Relaxed structures from a DFT study of interstitial C at the (101) twin boundary in MnP-type NiSi

They can include metastable forms and reference structures, such as a clean host or a free molecule. Learned potentials proposed many of the starting structures, and made any amorphous part.

A periodic cell (CNi112Si112), relaxed in r2SCAN with the first 40 atoms held:
225
Lattice="6.6893 7.5588 0 -6.6893 7.5588 0 0 0 26.6576" pbc="T T T"
Si -4.18 5.128 0.208
Si 2.509 5.129 0.208
Si -0.836 4.463 0.3
Ni -2.244 6.385 0.345
Ni 0.572 6.385 0.345
Ni 4.445 6.385 0.345
Si -0.836 12.023 0.3
Ni 0.572 13.943 0.345
Ni -2.636 4.137 1.7
Ni 0.964 4.137 1.699
Ni -2.636 11.696 1.7
Ni 0.964 11.696 1.699
Si 0.841 1.821 1.822
Ni -4.182 7.773 1.778
Ni 2.507 7.773 1.778
Si -2.514 9.378 1.822
Si 0.841 9.38 1.822
Si 4.175 9.378 1.822
Ni -0.835 7.816 1.908
Ni 5.854 7.816 1.908
Ni -0.835 4.036 24.75
Ni -0.835 11.595 24.75
Si -2.514 5.599 24.836
Si 0.841 5.6 24.835
Si 4.175 5.599 24.836
Si 0.841 13.159 24.835
Ni 2.507 3.994 24.88
Ni 2.507 11.553 24.88
Ni -5.725 7.917 24.958
Ni -2.636 7.916 24.958
Ni 0.964 7.916 24.958
Ni 4.053 7.916 24.958
Ni -2.244 2.605 26.313
Ni 0.572 2.605 26.313
Ni -2.244 10.165 26.313
Ni 0.572 10.164 26.313
Si -0.836 8.243 26.357
Si 5.853 8.243 26.357
Si -4.18 8.908 26.449
Si 2.509 8.908 26.449
Si -2.507 6.303 2.585
Si 0.829 6.302 2.581
Si 4.183 6.304 2.58
Si 0.835 13.861 2.581
Si -0.836 4.366 3.193
Si -0.835 11.925 3.18
Si 2.507 4.403 3.305
Si 2.507 11.961 3.316
Si -4.183 8.859 3.827
Si 2.509 8.864 3.824
Si -0.839 1.305 3.88
Si -0.835 8.859 3.884
Ni -2.506 2.869 4.031
Ni 0.83 2.866 4.024
Ni -2.505 10.421 4.017
Ni 0.831 10.425 4.024
Ni -4.185 6.608 4.131
Ni -0.835 6.572 4.137
Ni 2.505 6.61 4.122
Ni -0.835 14.133 4.127
Ni 4.174 8.223 5.445
Ni -0.828 4.363 5.503
Ni 2.508 4.359 5.524
Ni -5.854 8.217 5.453
Ni -2.513 8.197 5.45
Ni 0.849 8.217 5.453
Ni -0.835 11.919 5.479
Ni 2.503 11.921 5.546
Si 4.182 5.949 5.649
Si -2.507 5.933 5.675
Si 0.839 5.953 5.681
Si 0.833 13.511 5.68
Si -2.507 2.868 6.305
Si 0.839 2.857 6.298
Si -2.506 10.402 6.275
Si 0.826 10.416 6.297
Si -0.841 0.949 7.018
Si -4.185 8.478 7.021
Si -0.832 8.472 7.018
Si 2.512 8.514 7.024
Si -0.816 5.397 7.638
Si 2.538 5.396 7.601
Si -0.868 12.945 7.584
Si -4.205 5.405 7.652
Ni -5.887 6.984 7.803
Ni -2.509 6.974 7.766
Ni 0.863 6.984 7.803
Ni 4.181 6.995 7.753
Ni -0.828 3.139 7.889
Ni 2.529 3.118 7.857
Ni -0.859 10.674 7.853
Ni 2.497 10.702 7.894
Ni -2.506 4.772 9.134
Ni 0.937 4.75 9.14
Ni 0.73 12.31 9.139
Ni 4.183 4.727 9.175
Ni -4.179 8.438 9.293
Ni -0.839 8.437 9.294
Ni 2.536 8.522 9.301
Ni 5.824 8.521 9.301
Si 0.862 2.466 9.44
Si 0.808 10.024 9.44
Si -2.508 10.014 9.474
Si 4.18 10.121 9.565
Si -2.509 6.906 10.003
Si 4.181 6.95 9.971
Si -5.921 7.012 10.096
Si 0.901 7.01 10.096
Si -4.452 5.066 10.715
Si -0.571 5.067 10.714
Si 2.547 5.061 10.754
Si -0.875 12.621 10.756
Ni 0.899 3.511 11.417
Ni 0.768 11.069 11.418
Si -0.809 1.99 11.513
Si -4.15 9.48 11.501
Si -0.87 9.479 11.501
Si 2.478 9.549 11.514
Ni -2.509 11.112 11.497
C -2.512 2.967 11.558
Ni -4.113 7.175 11.607
Ni -0.906 7.176 11.608
Ni 2.68 7.246 11.613
Ni 5.679 7.246 11.614
Ni -2.512 4.976 11.655
Ni 2.31 4.95 12.992
Si -5.929 6.937 13.027
Si 0.91 6.937 13.027
Ni -0.64 12.508 12.993
Ni -0.395 5.041 13.056
Ni 2.062 12.599 13.057
Si 4.179 6.325 13.16
Si -2.509 6.604 13.231
Si 4.18 10.119 13.465
Si -2.51 10.173 13.531
Si 0.841 3.087 13.621
Si 0.83 10.644 13.622
Ni -0.625 1.213 13.678
Ni -4.353 8.705 13.682
Ni -0.669 8.704 13.681
Ni 2.296 8.771 13.678
Ni -0.978 3.441 15.011
Ni 2.648 10.999 15.013
Ni 2.613 3.423 15.053
Ni -0.943 10.981 15.051
Si 2.519 5.741 15.163
Si -4.174 5.754 15.198
Si -0.849 5.753 15.199
Ni -5.878 7.324 15.234
Ni 0.856 7.324 15.233
Ni 4.18 7.357 15.165
Si -0.851 13.298 15.165
Ni -2.511 7.357 15.253
Si -0.838 1.281 15.926
Si -4.198 8.829 15.939
Si -0.821 8.829 15.938
Si 2.51 8.838 15.926
Si 0.822 3.193 16.538
Si 0.847 10.751 16.538
Si -2.508 3.175 16.652
Si -2.508 10.726 16.653
Si -2.509 6.247 17.242
Si 0.836 6.272 17.214
Si 4.18 6.256 17.187
Si 0.834 13.831 17.214
Ni -0.821 4.693 17.374
Ni 2.494 4.699 17.366
Ni -0.822 12.257 17.367
Ni 2.493 12.252 17.374
Ni 0.824 0.993 17.484
Ni -2.508 8.522 17.493
Ni 4.182 8.521 17.477
Ni 0.845 8.551 17.484
Ni 0.828 3.202 18.847
Ni -4.19 6.917 18.807
Ni -0.83 6.913 18.813
Ni 2.511 6.911 18.795
Ni 5.848 6.908 18.8
Ni 0.837 10.76 18.847
Ni -2.51 3.206 18.881
Ni -2.509 10.759 18.881
Si -0.842 1.612 19.036
Si -4.19 9.182 19.018
Si -0.831 9.174 19.032
Si 2.51 9.179 19.023
Si -0.831 4.706 19.647
Si 2.505 4.709 19.632
Si -0.834 12.262 19.638
Si 2.502 12.271 19.642
Si -5.863 6.637 20.372
Si -2.507 6.638 20.369
Si 0.838 6.637 20.372
Si 4.182 6.631 20.368
Si 0.834 2.172 20.973
Si -2.507 9.723 20.985
Si 0.837 9.731 20.973
Si 4.181 9.727 20.986
Ni -4.184 8.145 21.122
Ni 2.511 8.142 21.122
Ni -2.514 4.435 21.209
Ni 0.845 4.433 21.208
Ni -0.833 8.146 21.164
Ni 5.851 8.144 21.164
Ni -2.515 11.988 21.206
Ni 0.837 11.991 21.209
Ni -0.836 2.795 22.523
Ni -4.183 10.387 22.528
Ni -0.837 10.351 22.522
Ni 2.506 10.39 22.529
Ni -5.862 6.645 22.638
Ni -2.505 6.644 22.635
Ni 0.833 6.645 22.638
Ni 4.184 6.644 22.634
Si -4.183 5.083 22.833
Si -0.836 5.083 22.777
Si 2.509 5.08 22.833
Si -0.839 12.639 22.777
Si -4.182 8.182 23.347
Si 2.508 8.184 23.347
Si -0.836 8.146 23.469
Si 5.852 8.147 23.469
Si 0.832 2.523 24.075
Si -2.506 10.082 24.076
Si 0.832 10.081 24.075
Si 4.183 10.083 24.075

A periodic cell (CNi112Si112), relaxed in r2SCAN with the first 40 atoms held:
225
Lattice="6.6893 7.5588 0 -6.6893 7.5588 0 0 0 26.6576" pbc="T T T"
Si -4.18 5.128 0.208
Si 2.509 5.129 0.208
Si -0.836 4.463 0.3
Ni -2.244 6.385 0.345
Ni 0.572 6.385 0.345
Ni 4.445 6.385 0.345
Si -0.836 12.023 0.3
Ni 0.572 13.943 0.345
Ni -2.636 4.137 1.7
Ni 0.964 4.137 1.699
Ni -2.636 11.696 1.7
Ni 0.964 11.696 1.699
Si 0.841 1.821 1.822
Ni -4.182 7.773 1.778
Ni 2.507 7.773 1.778
Si -2.514 9.378 1.822
Si 0.841 9.38 1.822
Si 4.175 9.378 1.822
Ni -0.835 7.816 1.908
Ni 5.854 7.816 1.908
Ni -0.835 4.036 24.75
Ni -0.835 11.595 24.75
Si -2.514 5.599 24.836
Si 0.841 5.6 24.835
Si 4.175 5.599 24.836
Si 0.841 13.159 24.835
Ni 2.507 3.994 24.88
Ni 2.507 11.553 24.88
Ni -5.725 7.917 24.958
Ni -2.636 7.916 24.958
Ni 0.964 7.916 24.958
Ni 4.053 7.916 24.958
Ni -2.244 2.605 26.313
Ni 0.572 2.605 26.313
Ni -2.244 10.165 26.313
Ni 0.572 10.164 26.313
Si -0.836 8.243 26.357
Si 5.853 8.243 26.357
Si -4.18 8.908 26.449
Si 2.509 8.908 26.449
Si -2.507 6.306 2.584
Si 0.833 6.302 2.584
Si 4.183 6.301 2.585
Si 0.83 13.861 2.583
Si -0.837 4.37 3.188
Si -0.835 11.923 3.196
Si 2.507 4.399 3.317
Si 2.508 11.965 3.311
Si -4.184 8.866 3.829
Si 2.509 8.858 3.827
Si -0.839 1.3 3.883
Si -0.836 8.865 3.885
Ni -2.506 2.865 4.024
Ni 0.823 2.868 4.025
Ni -2.505 10.425 4.033
Ni 0.836 10.426 4.025
Ni -4.186 6.614 4.129
Ni -0.835 6.578 4.135
Ni 2.508 6.605 4.134
Ni -0.837 14.129 4.139
Ni -0.836 4.369 5.494
Ni 2.496 4.364 5.547
Ni -5.851 8.219 5.456
Ni -2.515 8.224 5.46
Ni 0.845 8.22 5.456
Ni 4.176 8.205 5.451
Ni -0.822 11.923 5.505
Ni 2.509 11.925 5.536
Si 4.183 5.933 5.678
Si -2.508 5.954 5.669
Si 0.834 5.96 5.693
Si 0.838 13.518 5.694
Si -2.506 2.852 6.289
Si 0.818 2.86 6.3
Si -2.507 10.43 6.304
Si 0.847 10.418 6.3
Si -4.19 8.502 7.033
Si -0.828 8.496 7.027
Si 2.509 8.496 7.029
Si 5.853 8.489 7.025
Si -4.173 5.415 7.622
Si -0.847 5.406 7.609
Si 2.48 5.394 7.666
Si -0.812 12.945 7.651
Ni -5.853 6.985 7.827
Ni -2.509 7.004 7.765
Ni 0.83 6.985 7.827
Ni 4.18 6.97 7.759
Ni -0.862 3.137 7.88
Ni 2.49 3.138 7.874
Ni -0.822 10.694 7.869
Ni 2.533 10.7 7.885
Ni 4.182 4.735 9.173
Ni -2.506 4.787 9.163
Ni 0.745 4.786 9.209
Ni 0.924 12.344 9.209
Ni -4.202 8.503 9.301
Ni -0.815 8.503 9.3
Ni 2.528 8.476 9.296
Ni 5.836 8.476 9.296
Si 0.803 2.491 9.449
Si 0.867 10.049 9.447
Si -2.509 10.046 9.485
Si 4.181 10.104 9.57
Si 4.182 6.92 9.972
Si -2.508 6.95 10.009
Si -5.854 6.975 10.128
Si 0.834 6.975 10.127
Si 2.468 5.027 10.703
Si -0.795 12.586 10.704
Si -4.052 5.031 10.911
Si -0.963 5.034 10.911
Ni 0.787 3.557 11.408
Ni 0.884 11.115 11.407
Si -0.799 1.902 11.5
Si 2.47 9.46 11.5
Si -4.186 9.593 11.505
Si -0.833 9.592 11.505
Ni -2.509 11.182 11.511
Ni 2.675 7.184 11.602
Ni 5.686 7.185 11.604
Ni -4.086 7.287 11.605
Ni -0.933 7.287 11.606
C 4.179 10.293 11.557
Ni -2.506 4.368 12.659
Ni 2.267 4.942 12.965
Si -5.906 6.997 12.959
Si 0.889 6.998 12.958
Ni -0.596 12.5 12.966
Ni -0.299 5.113 13.119
Si 4.18 6.182 13.115
Ni 1.972 12.671 13.117
Si -2.51 6.613 13.154
Si 4.18 9.787 13.496
Si -2.509 10.177 13.517
Si 0.832 3.097 13.609
Si 0.841 10.655 13.609
Ni -0.543 1.172 13.683
Ni 2.215 8.73 13.684
Ni -4.374 8.754 13.674
Ni -0.645 8.754 13.674
Ni -1.01 3.427 14.971
Ni 2.61 3.427 15.041
Ni -0.938 10.985 15.04
Ni 2.681 10.985 14.973
Si 2.511 5.737 15.142
Ni 4.181 7.345 15.095
Si -0.841 13.294 15.143
Si -4.125 5.736 15.228
Si -0.898 5.735 15.23
Ni -5.84 7.288 15.207
Ni 0.819 7.287 15.205
Ni -2.51 7.374 15.223
Si -0.824 1.251 15.912
Si -4.196 8.834 15.931
Si -0.822 8.834 15.93
Si 2.497 8.807 15.912
Si 0.803 3.192 16.517
Si 0.867 10.75 16.517
Si -2.507 3.153 16.639
Si -2.508 10.732 16.64
Si -2.509 6.261 17.235
Si 0.827 6.265 17.206
Si 4.181 6.25 17.154
Si 0.844 13.824 17.206
Ni 2.489 4.698 17.349
Ni -0.816 12.256 17.35
Ni -0.835 4.683 17.373
Ni 2.507 12.242 17.373
Ni 0.828 0.988 17.472
Ni -2.508 8.53 17.483
Ni 0.842 8.546 17.472
Ni 4.182 8.505 17.451
Ni 0.82 3.201 18.836
Ni -4.189 6.916 18.804
Ni -0.831 6.913 18.809
Ni 2.511 6.908 18.778
Ni 5.849 6.905 18.783
Ni 0.846 10.759 18.835
Ni -2.509 3.2 18.869
Ni -2.509 10.758 18.869
Si -0.844 1.606 19.026
Si -4.191 9.184 19.011
Si -0.829 9.176 19.024
Si 2.513 9.172 19.012
Si -0.833 4.707 19.646
Si 2.505 4.706 19.618
Si -0.833 12.259 19.623
Si 2.505 12.271 19.641
Si -5.864 6.636 20.365
Si -2.507 6.638 20.368
Si 0.841 6.636 20.365
Si 4.183 6.629 20.357
Si 0.833 2.173 20.964
Si -2.507 9.723 20.979
Si 0.838 9.731 20.964
Si 4.182 9.726 20.977
Ni -4.184 8.146 21.117
Ni 2.512 8.14 21.114
Ni -2.514 4.433 21.207
Ni 0.848 4.432 21.201
Ni -0.831 8.147 21.158
Ni 5.852 8.142 21.155
Ni -2.514 11.988 21.197
Ni 0.835 11.991 21.201
Ni -0.837 2.794 22.518
Ni -4.183 10.386 22.525
Ni -0.835 10.351 22.519
Ni 2.507 10.389 22.524
Ni -5.864 6.643 22.633
Ni -2.505 6.644 22.634
Ni 0.835 6.643 22.633
Ni 4.184 6.642 22.627
Si -4.184 5.082 22.83
Si -0.834 5.082 22.774
Si 2.51 5.079 22.83
Si -0.84 12.637 22.774
Si -4.183 8.18 23.344
Si 2.509 8.182 23.343
Si -0.835 8.145 23.465
Si 5.851 8.146 23.465
Si 0.831 2.522 24.073
Si -2.506 10.081 24.073
Si 0.833 10.081 24.073
Si 4.183 10.082 24.073

A periodic cell (CNi112Si112), relaxed in r2SCAN with the first 40 atoms held:
225
Lattice="6.6893 7.5588 0 -6.6893 7.5588 0 0 0 26.6576" pbc="T T T"
Si -4.18 5.128 0.208
Si 2.509 5.129 0.208
Si -0.836 4.463 0.3
Ni -2.244 6.385 0.345
Ni 0.572 6.385 0.345
Ni 4.445 6.385 0.345
Si -0.836 12.023 0.3
Ni 0.572 13.943 0.345
Ni -2.636 4.137 1.7
Ni 0.964 4.137 1.699
Ni -2.636 11.696 1.7
Ni 0.964 11.696 1.699
Si 0.841 1.821 1.822
Ni -4.182 7.773 1.778
Ni 2.507 7.773 1.778
Si -2.514 9.378 1.822
Si 0.841 9.38 1.822
Si 4.175 9.378 1.822
Ni -0.835 7.816 1.908
Ni 5.854 7.816 1.908
Ni -0.835 4.036 24.75
Ni -0.835 11.595 24.75
Si -2.514 5.599 24.836
Si 0.841 5.6 24.835
Si 4.175 5.599 24.836
Si 0.841 13.159 24.835
Ni 2.507 3.994 24.88
Ni 2.507 11.553 24.88
Ni -5.725 7.917 24.958
Ni -2.636 7.916 24.958
Ni 0.964 7.916 24.958
Ni 4.053 7.916 24.958
Ni -2.244 2.605 26.313
Ni 0.572 2.605 26.313
Ni -2.244 10.165 26.313
Ni 0.572 10.164 26.313
Si -0.836 8.243 26.357
Si 5.853 8.243 26.357
Si -4.18 8.908 26.449
Si 2.509 8.908 26.449
Si -2.507 6.302 2.584
Si 0.832 6.301 2.584
Si 4.183 6.302 2.584
Si 0.832 13.86 2.584
Si -0.837 4.364 3.192
Si -0.837 11.924 3.191
Si 2.508 4.399 3.314
Si 2.508 11.959 3.313
Si -4.182 8.857 3.828
Si 2.508 8.857 3.826
Si -0.837 1.298 3.884
Si -0.838 8.856 3.884
Ni -2.506 2.861 4.026
Ni 0.83 2.861 4.027
Ni -2.505 10.419 4.026
Ni 0.83 10.419 4.022
Ni -4.181 6.604 4.133
Ni -0.838 6.568 4.137
Ni 2.507 6.604 4.131
Ni -0.839 14.127 4.138
Ni -0.837 4.355 5.499
Ni 2.51 4.353 5.541
Ni -5.848 8.208 5.453
Ni -2.515 8.204 5.454
Ni 0.842 8.2 5.451
Ni 4.176 8.204 5.454
Ni -0.835 11.915 5.499
Ni 2.508 11.914 5.541
Si -2.505 5.941 5.685
Si 0.835 5.935 5.679
Si 4.18 5.941 5.684
Si 0.835 13.5 5.682
Si -2.508 2.847 6.296
Si 0.832 2.848 6.297
Si -2.505 10.406 6.296
Si 0.832 10.4 6.287
Si -4.178 8.479 7.029
Si -0.837 8.47 7.019
Si 2.509 8.477 7.023
Si 5.849 8.474 7.024
Si -4.188 5.389 7.642
Si -0.841 5.374 7.634
Si 2.51 5.381 7.647
Si -0.833 12.941 7.629
Ni -5.857 6.977 7.784
Ni -2.508 6.966 7.812
Ni 0.833 6.963 7.792
Ni 4.177 6.965 7.812
Ni -0.838 3.115 7.868
Ni 2.509 3.118 7.872
Ni -0.828 10.675 7.86
Ni 2.496 10.678 7.864
Ni -2.525 4.745 9.18
Ni 0.835 4.721 9.187
Ni -2.489 12.304 9.18
Ni 0.834 12.282 9.195
Ni -4.177 8.472 9.297
Ni -0.832 8.452 9.291
Ni 2.504 8.451 9.291
Ni 5.848 8.472 9.296
Si -2.499 10.024 9.441
Si 4.17 10.025 9.441
Si 0.835 2.466 9.487
Si 0.835 10.023 9.482
Si -5.855 6.937 10.03
Si 0.834 6.916 10.034
Si -2.495 6.952 10.094
Si 4.167 6.952 10.094
Si -0.859 5.009 10.727
Si 2.53 5.008 10.727
Si -4.19 5.058 10.731
Si -0.828 12.617 10.732
Ni -2.558 3.534 11.429
Ni -2.463 11.093 11.429
Si -0.848 1.983 11.511
Ni 0.833 3.569 11.497
Si -4.174 9.542 11.512
Si -0.867 9.458 11.47
Si 2.536 9.458 11.469
Ni -4.231 7.226 11.592
Ni -0.76 7.152 11.622
Ni 2.43 7.152 11.621
Ni 5.9 7.226 11.593
Ni 0.834 11.055 11.561
Ni -1.046 4.906 12.974
Ni 2.716 4.904 12.974
Ni -4.212 4.969 13.011
Ni -0.803 12.526 13.011
Si 0.835 6.224 13.097
Si -5.854 6.831 13.128
Si -2.539 6.774 13.075
Si 4.208 6.774 13.075
Si 0.836 2.684 13.548
Si 0.834 9.632 13.483
C 0.836 11.57 13.479
Si -2.536 3.067 13.613
Si -2.484 10.626 13.613
Ni -0.991 1.161 13.682
Ni -4.027 8.721 13.682
Ni -1.148 8.679 13.657
Ni 2.817 8.68 13.658
Ni -0.791 3.446 15.046
Ni 2.462 3.445 15.047
Ni -0.6 11.035 14.976
Ni 2.269 11.035 14.975
Si -0.85 5.757 15.13
Si 2.519 5.757 15.13
Ni 0.835 7.362 15.081
Si -4.2 5.808 15.201
Ni -2.516 7.328 15.246
Ni 4.185 7.328 15.246
Ni -5.856 7.398 15.237
Si -0.822 13.366 15.201
Si -0.856 1.31 15.938
Si -0.832 8.837 15.894
Si 2.504 8.837 15.895
Si -4.162 8.868 15.938
Si -2.57 3.23 16.518
Si -2.447 10.788 16.519
Si 0.834 3.2 16.614
Si 0.834 10.715 16.701
Si 0.835 6.266 17.141
Si -2.507 6.28 17.226
Si 4.179 6.281 17.227
Si 0.835 13.848 17.224
Ni -0.847 4.715 17.347
Ni 2.518 4.716 17.347
Ni -0.828 12.276 17.371
Ni 2.499 12.276 17.371
Ni 0.835 0.998 17.481
Ni 0.834 8.516 17.455
Ni -2.483 8.573 17.464
Ni 4.157 8.573 17.464
Ni -2.53 3.214 18.83
Ni -4.175 6.932 18.801
Ni -0.825 6.918 18.787
Ni 2.494 6.921 18.783
Ni 5.845 6.929 18.806
Ni -2.489 10.773 18.83
Ni 0.833 3.212 18.858
Ni 0.834 10.775 18.903
Si -0.852 1.634 19.016
Si -4.168 9.2 19.004
Si -0.829 9.174 19.036
Si 2.498 9.182 19.023
Si -4.176 4.731 19.644
Si -0.838 4.708 19.62
Si 2.509 4.714 19.616
Si -0.842 12.283 19.649
Si -2.496 6.648 20.365
Si 0.832 6.636 20.366
Si 4.172 6.647 20.364
Si -5.857 6.652 20.368
Si 0.835 2.174 20.97
Si -2.504 9.742 20.965
Si 0.836 9.732 20.994
Si 4.179 9.742 20.965
Ni 2.508 8.147 21.121
Ni -4.175 8.158 21.114
Ni -2.507 4.442 21.199
Ni 0.841 4.436 21.199
Ni -0.835 8.149 21.163
Ni 5.848 8.158 21.154
Ni -2.522 12.001 21.199
Ni 0.842 12.004 21.212
Ni -0.838 2.797 22.518
Ni 2.508 2.832 22.524
Ni -0.841 10.358 22.522
Ni 2.511 10.395 22.528
Ni -5.859 6.65 22.634
Ni -2.501 6.647 22.634
Ni 0.831 6.647 22.632
Ni 4.18 6.648 22.633
Si -4.179 5.087 22.832
Si -0.834 5.083 22.776
Si 2.505 5.083 22.832
Si -0.841 12.646 22.777
Si -4.18 8.185 23.342
Si 2.508 8.186 23.346
Si -0.837 8.149 23.469
Si 5.851 8.149 23.462
Si 0.831 2.523 24.072
Si -2.508 10.083 24.075
Si 0.832 10.084 24.074
Si 4.185 10.083 24.075

A slab (CNi112Si112), relaxed in r2SCAN with the first 40 atoms held:
225
Lattice="6.6893 7.5588 0 -6.6893 7.5588 0 0 0 38.27" pbc="T T F"
Ni -0.835 4.032 16.086
Ni -0.835 11.591 16.086
Ni 2.51 3.987 16.232
Si -2.513 5.596 16.167
Si 0.843 5.596 16.166
Si 4.176 5.596 16.167
Ni 2.51 11.546 16.232
Si 0.843 13.155 16.166
Ni -5.717 7.916 16.297
Ni -2.641 7.917 16.297
Ni 0.972 7.916 16.297
Ni 4.048 7.916 16.297
Ni -2.233 2.606 17.647
Ni 0.563 2.605 17.648
Ni -2.233 10.165 17.647
Ni 0.563 10.163 17.648
Si -0.835 8.24 17.679
Si 5.854 8.24 17.679
Si -4.179 8.942 17.774
Si 2.51 8.942 17.774
Si -4.178 5.164 18.203
Si 2.511 5.164 18.203
Si -0.835 4.461 18.295
Ni -2.232 6.383 18.331
Ni 0.562 6.382 18.329
Ni 4.457 6.383 18.331
Si -0.835 12.02 18.295
Ni 0.562 13.941 18.329
Ni -2.638 4.144 19.686
Ni 0.971 4.143 19.681
Ni -2.638 11.704 19.686
Ni 0.971 11.702 19.681
Si 0.845 1.825 19.814
Ni -4.18 7.777 19.752
Ni 2.509 7.777 19.752
Si -2.514 9.383 19.81
Si 0.845 9.383 19.814
Si 4.175 9.383 19.81
Ni -0.833 7.823 19.89
Ni 5.856 7.823 19.89
Ni -0.836 3.483 6.493
Ni 2.509 3.481 6.497
Si -4.181 5.721 6.549
Si 2.511 5.721 6.549
Ni -5.85 7.279 6.548
Ni -2.512 7.28 6.549
Ni 0.842 7.28 6.548
Ni 4.18 7.28 6.549
Ni -0.836 11.04 6.493
Ni 2.509 11.039 6.497
Si -0.836 5.726 6.551
Si -0.835 13.282 6.55
Si -0.835 1.274 7.085
Si -4.182 8.833 7.094
Si -0.836 8.831 7.086
Si 2.51 8.832 7.095
Si -2.506 3.148 7.88
Si 0.835 3.148 7.88
Si -2.506 10.707 7.88
Si 0.835 10.706 7.88
Si -2.507 6.268 8.539
Si 0.837 6.268 8.538
Si 4.184 6.268 8.539
Si 0.836 13.827 8.539
Ni -0.835 4.717 8.748
Ni 2.51 4.717 8.748
Ni -0.835 12.275 8.749
Ni 2.509 12.276 8.748
Ni 0.831 0.975 8.788
Ni -2.503 8.533 8.788
Ni 0.832 8.533 8.788
Ni 4.188 8.534 8.788
Ni -4.181 6.922 10.15
Ni 2.51 6.922 10.15
Ni -2.508 3.211 10.178
Ni 0.836 3.211 10.178
Ni -0.835 6.92 10.156
Ni 5.854 6.92 10.156
Ni -2.508 10.77 10.178
Ni 0.836 10.77 10.178
Si -0.837 1.619 10.32
Si -4.182 9.183 10.303
Si -0.837 9.178 10.319
Si 2.509 9.183 10.303
Si -0.834 4.714 10.988
Si 2.511 4.719 10.983
Si -0.834 12.272 10.988
Si 2.511 12.278 10.983
Si -5.854 6.637 11.705
Si -2.505 6.638 11.704
Si 0.835 6.638 11.704
Si 4.184 6.638 11.705
Si 0.837 2.176 12.283
Si -2.505 9.734 12.283
Si 0.837 9.735 12.283
Si 4.184 9.734 12.283
Ni -4.18 8.158 12.445
Ni 2.51 8.158 12.445
Ni -0.834 8.156 12.487
Ni 5.856 8.156 12.488
Ni -2.512 4.431 12.55
Ni 0.845 4.431 12.551
Ni -2.512 11.989 12.55
Ni 0.845 11.99 12.551
Ni -0.836 2.787 13.848
Ni -0.836 10.346 13.848
Ni -4.18 10.383 13.854
Ni 2.509 10.383 13.854
Ni -5.858 6.643 13.975
Ni -2.504 6.643 13.975
Ni 0.832 6.644 13.975
Ni 4.186 6.643 13.975
Si -0.835 5.077 14.112
Si -0.836 12.636 14.112
Si -4.18 5.074 14.173
Si 2.51 5.074 14.173
Si -4.18 8.181 14.674
Si 2.51 8.181 14.674
Si -0.835 8.146 14.798
Si 5.854 8.145 14.798
Si 0.835 2.522 15.405
Si -2.506 10.081 15.405
Si 0.834 10.081 15.405
Si 4.183 10.081 15.405
Si -2.501 6.31 20.572
Si 0.834 6.307 20.568
Si 4.181 6.311 20.572
Si 0.834 13.868 20.568
Si -0.83 4.371 21.182
Si -0.836 11.933 21.172
Si 2.506 4.408 21.306
Si 2.511 11.97 21.297
Si -4.18 8.861 21.812
Si 2.511 8.865 21.81
Si -0.834 1.303 21.87
Si -0.837 8.867 21.867
Ni -2.501 2.869 22.009
Ni 0.832 2.868 22.014
Ni -2.507 10.428 22.009
Ni 0.831 10.433 21.994
Ni -4.18 6.612 22.12
Ni -0.828 6.577 22.131
Ni 2.501 6.613 22.125
Ni -0.835 14.135 22.124
Ni -2.51 8.22 23.44
Ni 0.843 8.213 23.431
Ni 4.175 8.219 23.44
Ni -0.827 4.375 23.495
Ni 2.503 4.376 23.537
Ni -5.845 8.221 23.45
Ni -0.832 11.936 23.478
Ni 2.509 11.938 23.521
Si -2.5 5.952 23.664
Si 0.836 5.966 23.709
Si 4.18 5.952 23.663
Si 0.837 13.523 23.679
Si -2.497 2.862 24.278
Si 0.835 2.862 24.286
Si -2.513 10.42 24.279
Si 0.834 10.415 24.259
Si -4.176 8.504 25.024
Si -0.816 8.488 25.005
Si 2.492 8.494 25.008
Si 5.853 8.499 25.019
Si -4.177 5.419 25.623
Si -0.838 12.969 25.609
Si -0.818 5.394 25.651
Si 2.491 5.401 25.664
Ni -5.855 7.006 25.814
Ni -2.494 6.99 25.761
Ni 4.17 6.989 25.759
Ni -0.835 10.708 25.822
Ni 2.508 10.711 25.825
Ni -0.828 3.147 25.859
Ni 2.501 3.15 25.865
Ni 0.836 6.966 25.864
Ni -2.508 4.759 27.172
Ni 4.188 4.759 27.171
Ni 0.838 12.375 27.153
Ni -0.822 0.966 27.297
Ni 0.836 4.788 27.267
Ni -4.191 8.526 27.298
Ni -0.792 8.464 27.274
Ni 2.468 8.465 27.273
Si -2.461 10.056 27.424
Si 0.837 10.079 27.369
Si 4.138 10.055 27.423
Si 0.837 2.538 27.502
Si -2.523 6.968 27.979
Si 4.199 6.968 27.978
Si 0.837 6.928 28.232
Si -5.852 7.047 28.158
Si -4.223 5.14 28.716
Si -0.79 12.699 28.714
Si -0.9 5.013 28.876
Si 2.576 5.013 28.873
Si -0.924 2.065 29.406
Si -0.768 9.493 29.41
Si 2.442 9.493 29.41
Si -4.091 9.624 29.407
Ni 0.838 11.115 29.369
Ni -2.709 3.597 29.463
Ni 0.838 3.596 29.549
Ni -2.305 11.156 29.464
Ni -1.03 7.208 29.595
Ni 2.706 7.208 29.593
Ni -4.01 7.279 29.649
Ni 5.685 7.28 29.649
Si -2.43 5.802 30.8
Si 4.104 5.801 30.799
Si 0.838 6.766 30.945
Ni -0.421 12.662 30.939
Ni 2.095 12.662 30.941
Ni -1.038 4.001 31.114
Ni 2.712 4.001 31.114
Si -5.852 7.083 31.078
C 0.837 4.863 31.251
Si -2.415 9.745 31.383
Si 4.089 9.744 31.381
Ni -0.438 1.453 31.469
Ni -0.411 8.732 31.488
Ni 2.085 8.731 31.486
Ni -4.577 9.012 31.47
Si 0.837 10.635 31.584
Si 0.837 3.189 32.09
